Crystal record: Fr2Rb6TeSe3 (Fmm2)

Fr2Rb6TeSe3 was built from FrRb3Te2 (P-4m2; itself a constructed crystal) by replacing 75% of the Te by Se in an ordered pattern.

Structure relaxed by r2SCAN in our DFT code. Relaxed separately: the hybrid HSE06 (VASP) and PBEsol (our DFT code).

Computing times, on virtual CPUs of a shared AMD EPYC server
Method | k-points | One run
r2SCAN (our DFT code) | 3×3×3 | 66 s on 2 CPUs
PBEsol (our DFT code) | 3×3×3 | 69 s on 1 CPU
MS0 (VASP) | 3×3×3 | not given
HSE06 (VASP) | 2×2×2 | not given
One run is the wall time to compute the 12-atom cell from scratch, at fixed geometry with those k-points, plus any analysis of its bands, orbitals and charges, which differs between methods. Semilocal runs correct the energies, forces and stresses of HSE06 (VASP) for a coarse k-mesh, and a single run's time leaves them out.

Spin-orbit coupling is left out of the properties listed below, though the crystal holds Te. The HSE06 k-mesh is coarse, which can put its gap about 0.05 eV off.

The crystal is orthorhombic (Fmm2). Its primitive cell in extended XYZ format, in Å:
12
Lattice="-5.8907 5.8992 0 -5.8907 -5.8992 0 5.8907 0 8.3244" pbc="T T T"
Rb -2.945 -2.892 0.041
Rb -2.945 2.892 0.041
Rb -2.945 -3.034 4.108
Rb -2.945 3.034 4.108
Rb 0.086 0 4.116
Rb -5.976 0 4.116
Se -5.891 -2.95 2.175
Se -5.891 2.95 2.175
Se 2.945 0 6.139
Te -2.945 0 6.154
Fr -0.105 0 0.063
Fr -5.785 0 0.063

At 0 K, r2SCAN finds no imaginary vibration at the zone centre. Its r2SCAN energy of mixing from FrRb3Te2 and FrRb3Se2 in the P-4m2 structure is +5 meV/atom.

Property | r2SCAN | HSE06 | PBEsol
Band gap (eV) | 1.88 | 2.33 | 1.50
Formation energy (eV/atom) | −1.219 | −1.113 | −1.011
Volume per atom (Å³) | 48.21 | 48.33 | 46.17
Mean static permittivity | 6.2 | n/a | 6.6
Bulk modulus (GPa) | n/a | n/a | 14
Harmonic-mean electron mass (m_e) | 0.316 | 0.312 | 0.292

In r2SCAN the gap is indirect; the valence edge is mainly Se p; the conduction edge is mainly Rb s and Fr s.